Relaxed structures: β-Al0.25In0.5Ga1.25O3/β-Al0.5In0.25Ga1.25O3 on β-Al0.25In0.5Ga1.25O3(010)

Each layer is strained to the substrate's lattice, and an alloy is one ordered cell. In a superlattice, the layers' middles were held while the interfaces relaxed.

Bulk beta-Al0.5In0.25Ga1.25O3, strained in its (010) plane (Al0.5In0.25Ga1.25O3), relaxed in r2SCAN:
{"group": "Pm", "cell": {"a": 5.89, "b": 3.016, "c": 12.562, "beta": 102.87}, "sites": [["Al", "1b", 0.2979, 0.5, 0.1475], ["Al", "1b", 0.6838, 0.5, 0.8443], ["Ga", "1a", 0.1989, 0, 0.9079], ["Ga", "1a", 0.3294, 0, 0.6653], ["Ga", "1a", 0.7856, 0, 0.0827], ["Ga", "1b", 0.2121, 0.5, 0.4156], ["Ga", "1b", 0.8099, 0.5, 0.6036], ["In", "1a", 0.6761, 0, 0.3403], ["O", "1a", 0.1021, 0, 0.1484], ["O", "1a", 0.274, 0, 0.5023], ["O", "1a", 0.4428, 0, 0.8304], ["O", "1a", 0.5415, 0, 0.1596], ["O", "1a", 0.7576, 0, 0.5178], ["O", "1a", 0.883, 0, 0.8404], ["O", "1b", 0.1232, 0.5, 0.6691], ["O", "1b", 0.2499, 0.5, 0.9942], ["O", "1b", 0.404, 0.5, 0.3145], ["O", "1b", 0.5774, 0.5, 0.6848], ["O", "1b", 0.7352, 0.5, 0.9962], ["O", "1b", 0.9156, 0.5, 0.3349]]}

A superlattice of the two layers (10 Al, 36 Ga, 10 In and 84 O atoms), relaxed in r2SCAN:
140
Lattice="5.89 0 0 -2.7976 12.2465 0 0 0 21.4699" pbc="T T T"
Ga 4.411 1.046 0.021
O 0.202 1.841 0.034
O 2.749 1.96 0.02
In 3.029 4.145 0.034
O 2.985 6.299 0.006
Ga -1.346 11.162 0.027
O 0.187 6.114 0.066
O -1.222 8.196 1.416
Ga 3.061 7.332 1.524
O 1.507 8.366 1.468
O 4.367 0.059 1.576
Al 1.349 1.826 1.568
O 1.508 3.821 1.566
O 4.416 4.063 1.583
Ga 0.068 5.014 1.56
Ga 1.726 10.392 1.551
O -1.298 12.207 1.556
Ga 4.419 1.086 3.115
O 0.222 1.85 3.118
O 2.748 1.963 3.103
In 3.005 4.149 3.115
O 0.175 5.955 3.148
O 2.983 6.324 3.087
In 0.054 8.111 3.081
O 0.307 10.281 3.118
O 2.94 10.346 3.109
Ga -1.316 11.236 3.123
O 4.387 0.103 4.677
Al 1.352 1.832 4.677
O 1.512 3.791 4.677
O 4.382 4.009 4.677
Ga 0.044 4.93 4.677
Ga 3.034 7.275 4.677
O -1.304 8.187 4.677
O 1.555 8.388 4.677
Ga 1.752 10.439 4.677
O -1.289 12.238 4.677
Ga 4.425 1.094 6.237
O 0.223 1.866 6.237
O 2.748 1.955 6.237
In 3.003 4.122 6.237
O 0.144 5.928 6.237
O 2.941 6.276 6.237
In 0.067 8.108 6.237
O 0.313 10.293 6.237
O 2.941 10.385 6.237
Ga -1.306 11.246 6.237
O 4.385 0.091 7.788
Al 1.352 1.832 7.793
O 1.514 3.79 7.793
O 4.381 4.007 7.792
Ga 0.044 4.927 7.784
Ga 3.036 7.292 7.79
O -1.299 8.202 7.808
O 1.546 8.386 7.802
Ga 1.745 10.422 7.79
O -1.291 12.234 7.795
Ga 4.416 1.085 9.34
O 0.217 1.852 9.34
In 3.003 4.151 9.345
O 0.176 5.952 9.312
O 0.308 10.276 9.347
Ga -1.319 11.222 9.337
O 2.745 1.961 9.355
O 2.985 6.323 9.368
In 0.056 8.103 9.389
O 2.94 10.332 9.352
O 4.366 0.057 10.874
Al 1.35 1.823 10.882
O 1.507 3.818 10.888
O 4.419 4.053 10.871
Ga 0.067 5.006 10.894
Ga 3.061 7.33 10.927
Ga 1.724 10.39 10.9
O -1.3 12.204 10.895
O -1.229 8.202 11.041
O 1.507 8.36 10.989
Ga 4.411 1.048 12.421
O 0.202 1.84 12.411
O 2.747 1.957 12.424
In 3.03 4.141 12.414
O 0.183 6.116 12.38
O 2.984 6.292 12.438
Ga -1.345 11.156 12.418
Ga 0.073 8.149 12.462
O 0.274 10.178 12.47
O 2.883 10.325 12.475
Al 1.347 1.814 13.932
O 1.5 3.852 13.929
O 4.457 4.095 13.926
Ga 0.086 5.089 13.922
Ga 3.076 7.377 13.926
O 1.484 8.38 13.935
Al 1.663 10.354 13.939
O -1.303 12.193 13.938
O 1.547 12.217 13.921
O -1.15 8.169 13.951
Ga 4.396 1.012 15.438
O 0.186 1.818 15.438
O 2.743 1.955 15.438
In 3.03 4.168 15.438
O 0.208 6.152 15.438
O 3.014 6.341 15.438
Ga 0.079 8.148 15.438
O 0.285 10.17 15.438
O 2.85 10.292 15.438
Ga -1.368 11.119 15.438
Al 1.342 1.806 16.946
O 1.5 3.852 16.946
O 4.456 4.102 16.946
Ga 0.087 5.09 16.946
Ga 3.081 7.392 16.946
O -1.146 8.194 16.946
O 1.485 8.387 16.946
Al 1.666 10.339 16.946
O -1.31 12.176 16.946
O 1.543 12.2 16.946
Ga 4.397 1.016 18.459
O 0.188 1.822 18.461
O 2.747 1.961 18.456
In 3.034 4.167 18.464
O 0.207 6.14 18.469
O 3.008 6.338 18.454
Ga 0.078 8.142 18.451
O 0.282 10.173 18.461
O 2.846 10.305 18.458
Ga -1.37 11.133 18.467
Al 1.345 1.821 19.977
O 1.502 3.851 19.98
O 4.452 4.101 19.986
Ga 0.086 5.088 19.99
Ga 3.076 7.371 19.975
O -1.146 8.158 19.951
O 1.487 8.381 19.97
Al 1.661 10.356 19.963
O -1.303 12.2 19.972
O 1.545 12.223 19.983
O 0.271 10.178 21.442
O 2.88 10.334 21.438
Ga 0.071 8.15 21.45
